Relaxed structures from a DFT study of the reaction C4H11O3Si* + H* → C4H10 + H2O3Si* at a full inhibitor layer of butyltrihydroxysilane (bound by Si(nBu)(OH)3 → SiC4H11O3* + H*; 2.8 per nm²) on methylated amorphous SiO2 (a model of SiOCH), with 2.8 Si-CH3 and 1.4 OH per nm²

They can include metastable forms and reference structures, such as a clean host or a free molecule. Learned potentials proposed many of the starting structures, and made any amorphous part.

A slab (C20H68O68Si33), relaxed in r2SCAN+rVV10 with the first 34 atoms held:
189
Lattice="12.0481 0 0 -0.1842 12.0409 0 0 0 32.5" pbc="T T F"
H 6.495 8.504 6
H 1.397 2.37 6.221
H 5.891 4.253 6.189
H 11.44 11.547 6.236
O 0.269 11.591 6.618
O 0.771 2.226 6.933
O 8.161 3.645 7.092
H 10.633 4.226 7.212
Si 6.606 3.958 7.436
Si 6.571 8.685 7.449
Si 0.771 0.764 7.654
O 7.192 10.182 7.744
H 2.94 4.14 7.884
Si 9.444 3.98 8.027
O 5.941 2.668 8.148
O 7.549 7.546 8.092
O 5.076 8.57 8.086
O 2.237 0.405 8.21
O 6.488 5.182 8.481
O 9.145 0.083 8.704
O 11.695 0.874 8.784
O 9.067 5.368 8.81
O 3.884 10.753 8.875
O 9.703 2.679 8.951
Si 7.654 6.183 8.968
Si 7.948 10.878 9.001
Si 3.326 0.06 9.347
Si 10.2 1.178 9.301
Si 4.285 9.267 9.312
O 8.806 9.659 9.647
O 2.968 8.441 9.835
O 6.863 11.426 10.101
O 5.329 9.28 10.562
O 2.308 11.819 10.685
Si 2.973 4.282 9.346
O 2.952 5.871 9.535
Si 5.334 2.514 9.632
O 4.46 1.163 9.65
O 4.356 3.738 9.99
O 1.778 3.539 10.16
O 7.329 6.463 10.524
Si 2.889 7.039 10.62
O 6.56 2.606 10.67
O 10.24 1.024 10.906
Si 9.212 9.507 11.224
O 1.5 6.905 11.412
O 11.669 3.124 11.512
O 10.745 9.891 11.472
O 4.207 7.037 11.578
O 9.022 3.206 11.709
Si 1.219 3.252 11.661
Si 7.117 11.563 11.712
O 9.023 7.988 11.778
Si 10.361 2.287 11.92
Si 7.558 2.545 11.93
Si 5.036 8.406 11.922
Si 7.702 7.068 11.969
Si 1.957 0.232 12.14
O 8.239 10.468 12.082
O 7.821 0.98 12.193
O 1.883 1.871 12.244
H 10.904 6.791 12.417
O 0.297 11.694 12.399
O 6.465 7.961 12.533
H 4.057 3.733 12.636
O 1.511 4.545 12.618
Si 0.984 6.089 12.716
O 5.831 11.354 12.662
O 11.413 6.056 12.778
Si 11.523 10.366 12.812
O 4.1 9.249 12.906
H 7.627 5.069 13.056
O 8.085 5.929 13.057
O 6.939 3.335 13.2
O 0.453 9.136 13.236
O 2.728 11.566 13.236
O 10.464 1.769 13.438
C 4.268 3.966 13.681
H 4.484 5.037 13.737
Si 3.447 10.296 13.949
O 1.597 6.896 14.001
O 10.459 10.646 13.991
O 5.443 1.398 14.194
Si 5.755 11.892 14.231
Si 5.701 3.001 14.253
H 3.378 3.779 14.278
Si 1.205 8.41 14.474
H 8.999 5.78 14.572
H 8.328 0.168 14.758
O 2.459 9.375 14.845
H 10.886 10.85 14.841
Si 10.575 2.411 14.918
O 11.532 3.735 14.857
O 4.583 10.962 14.882
H 11.077 4.582 15.003
H 7.583 10.6 15.205
C 7.305 11.656 15.183
H 7.709 8.066 15.333
H 1.179 3.847 15.433
O 9.331 5.485 15.447
O 9.102 2.818 15.472
H 8.956 3.789 15.5
O 6.181 3.445 15.728
O 0.303 8.336 15.805
O 11.198 1.301 15.879
O 0.284 11.214 16.042
O 1.922 3.905 16.068
H 6.629 6.902 16.109
H 7.152 11.992 16.213
C 7.518 7.52 16.261
H 4.073 6.491 16.443
H 5.118 8.93 16.415
H 0.665 10.427 16.442
H 1.779 2.03 16.658
Si 8.964 6.489 16.721
Si 0.095 0.507 16.926
H 4.476 1.269 16.874
H 8.219 2.301 16.862
O 0.39 5.924 16.882
H 2.687 7.461 16.861
O 10.25 7.421 17.041
H 7.292 8.252 17.038
Si 11.871 7.431 17.089
H 3.731 9.663 17.192
O 1.4 1.412 17.308
Si 6.156 3 17.31
C 3.503 6.874 17.298
Si 1.515 4.837 17.362
C 4.655 9.116 17.385
O 7.586 2.239 17.608
C 4.744 1.888 17.739
H 9.125 11.749 17.674
H 10.135 10.324 17.78
H 3.866 2.511 17.945
H 5.317 9.776 17.95
O 8.643 5.539 18
C 2.945 5.708 18.117
C 4.369 7.82 18.122
O 6.035 4.347 18.217
H 6.808 4.93 18.192
H 0.929 2.909 18.335
C 9.859 11.243 18.313
H 3.748 5.013 18.378
H 5.296 7.308 18.402
C 11.27 0.104 18.496
O 0.802 3.862 18.481
H 3.303 11.612 18.461
C 0.394 8.262 18.629
H 1.469 8.458 18.623
H 5.879 0.33 18.715
H 7.312 10.279 18.744
H -0.124 9.216 18.753
C 5.027 0.981 18.945
H 8.507 3.008 18.95
H 10.971 1.043 18.98
H 8.423 8.938 19.041
H 2.566 6.086 19.078
H 3.855 8.038 19.065
H 11.522 4.7 19.206
H 11.802 11.676 19.183
C 3.832 0.122 19.343
C 8.052 9.885 19.446
Si 9.314 5.074 19.462
O 10.902 5.4 19.485
H 0.155 7.642 19.495
H 3.001 0.773 19.633
O 9.05 3.48 19.608
C 9.194 10.872 19.634
H 5.34 1.585 19.805
H 6.85 6.983 19.904
H 8.83 11.786 20.116
H 4.799 10.532 20.186
H 9.946 10.445 20.308
H 7.538 9.668 20.385
C 3.976 11.194 20.469
H 6.511 5.436 20.648
H 3.12 10.567 20.729
C 8.577 6.082 20.826
C 7.076 6.365 20.782
H 9.129 7.03 20.865
H 4.953 8.198 21.129
H 4.283 11.728 21.372
H 4.476 6.612 21.731
H 8.83 5.562 21.759
C 5.108 7.48 21.938
C 6.573 7.08 22.031
H 7.19 7.969 22.208
H 6.73 6.428 22.898
H 4.754 7.94 22.862

A slab (C16H58O68Si33), relaxed in r2SCAN+rVV10 with the first 34 atoms held:
175
Lattice="12.0481 0 0 -0.1842 12.0409 0 0 0 32.5" pbc="T T F"
H 6.495 8.504 6
H 1.397 2.37 6.221
H 5.891 4.253 6.189
H 11.44 11.547 6.236
O 0.269 11.591 6.618
O 0.771 2.226 6.933
O 8.161 3.645 7.092
H 10.633 4.226 7.212
Si 6.606 3.958 7.436
Si 6.571 8.685 7.449
Si 0.771 0.764 7.654
O 7.192 10.182 7.744
H 2.94 4.14 7.884
Si 9.444 3.98 8.027
O 5.941 2.668 8.148
O 7.549 7.546 8.092
O 5.076 8.57 8.086
O 2.237 0.405 8.21
O 6.488 5.182 8.481
O 9.145 0.083 8.704
O 11.695 0.874 8.784
O 9.067 5.368 8.81
O 3.884 10.753 8.875
O 9.703 2.679 8.951
Si 7.654 6.183 8.968
Si 7.948 10.878 9.001
Si 3.326 0.06 9.347
Si 10.2 1.178 9.301
Si 4.285 9.267 9.312
O 8.806 9.659 9.647
O 2.968 8.441 9.835
O 6.863 11.426 10.101
O 5.329 9.28 10.562
O 2.308 11.819 10.685
Si 2.989 4.279 9.342
O 2.971 5.87 9.507
Si 5.344 2.509 9.637
O 4.461 1.163 9.651
O 4.368 3.737 9.995
O 1.793 3.541 10.157
O 7.337 6.475 10.515
Si 2.912 7.028 10.603
O 6.574 2.591 10.672
O 10.217 1.064 10.918
Si 9.228 9.514 11.209
O 11.65 3.152 11.441
O 1.528 6.876 11.397
O 10.764 9.911 11.4
O 4.241 7.011 11.546
Si 1.201 3.235 11.64
Si 7.117 11.543 11.717
O 8.981 3.232 11.806
O 9.048 7.994 11.751
Si 10.358 2.328 11.933
Si 5.05 8.385 11.915
Si 7.515 2.517 11.978
Si 7.724 7.078 11.952
O 8.246 10.454 12.075
Si 1.964 0.213 12.151
O 7.832 0.955 12.197
O 1.857 1.854 12.228
H 10.895 6.837 12.369
O 0.302 11.687 12.406
O 6.484 7.946 12.542
O 1.469 4.517 12.622
H 8.53 5.107 12.637
O 11.372 6.043 12.64
H 4.023 3.616 12.66
Si 0.942 6.062 12.668
O 5.84 11.31 12.677
Si 11.52 10.351 12.764
O 4.076 9.194 12.891
O 8.088 5.893 12.999
O 0.455 9.108 13.147
O 6.829 3.209 13.248
O 2.741 11.526 13.237
O 10.58 1.891 13.462
C 4.101 3.673 13.747
O 10.419 10.587 13.912
H 4.095 4.735 14.011
O 1.527 6.848 13.981
Si 3.426 10.231 13.95
H 3.222 3.181 14.166
Si 5.639 2.864 14.318
Si 5.779 11.752 14.282
O 5.47 1.25 14.354
Si 1.147 8.38 14.415
H 8.496 5.762 14.671
H 8.347 0.051 14.756
O 2.412 9.311 14.828
H 10.819 10.767 14.785
O 4.595 10.811 14.902
Si 10.587 2.408 14.997
H 7.687 10.434 15.072
O 11.594 3.674 15.174
C 7.363 11.472 15.164
O 9.084 2.851 15.426
H 8.904 3.822 15.481
H 2.373 4.432 15.59
O 8.755 5.487 15.574
H 7.144 8.105 15.59
O 0.157 8.312 15.683
O 6.054 3.407 15.782
O 11.024 1.196 15.949
O 0.086 11.056 15.927
H 7.253 11.71 16.225
H 0.433 10.26 16.341
O 1.644 1.16 16.403
O 1.919 4.065 16.354
Si 0.31 4.301 16.47
H 1.843 2.072 16.65
O -0.037 5.861 16.591
C 7.156 7.65 16.584
Si 0.216 0.456 16.715
H 8.127 2.205 16.691
H 6.239 7.065 16.689
H 4.256 1.384 16.783
Si 8.638 6.581 16.793
Si 11.595 7.394 16.892
O 9.976 7.508 16.864
Si 6.102 2.868 17.331
H 7.135 8.458 17.319
O 7.566 2.112 17.495
C 4.707 1.72 17.724
O -0.054 3.504 17.834
H 3.296 11.302 17.809
H 10.137 10.7 18.02
H 9.663 0.274 18.125
H 11.066 3.287 18.08
O 8.508 5.673 18.142
H 5.687 11.967 18.052
H 3.929 2.298 18.236
H 6.713 4.817 18.242
O 6.023 4.147 18.339
C 11.795 0.188 18.482
H 8.771 2.815 18.48
H 1.339 7.966 18.452
C 0.25 8.06 18.454
C 5.074 0.485 18.555
H 0.003 9.121 18.555
C 10.199 11.635 18.594
C 3.705 11.593 18.783
O 9.525 3.315 18.877
H 11.855 1.129 19.038
H 0.297 11.56 18.95
H 4.857 9.777 19.061
H 3.094 0.102 19.299
H 11.481 4.984 19.265
H 11.902 7.539 19.324
Si 9.259 4.862 19.364
H 5.488 0.789 19.524
O 10.742 5.484 19.637
H 8.321 9.802 19.581
C 4.088 10.354 19.583
H 7.632 11.428 19.607
H 3.232 9.696 19.746
C 9.757 11.366 20.027
C 8.357 10.769 20.092
H 7.266 6.909 20.245
H 10.475 10.694 20.51
H 9.974 0.266 20.587
H 4.489 10.626 20.562
H 7.289 4.433 20.71
C 8.186 5.047 20.851
C 7.777 6.501 21.125
H 8.029 10.611 21.121
H 8.67 7.12 21.272
H 8.713 4.632 21.717
H 5.928 8.502 21.707
H 5.973 6.021 22.181
C 6.859 6.646 22.334
C 6.442 8.089 22.58
H 7.313 8.718 22.777
H 7.366 6.248 23.22
H 5.768 8.174 23.434
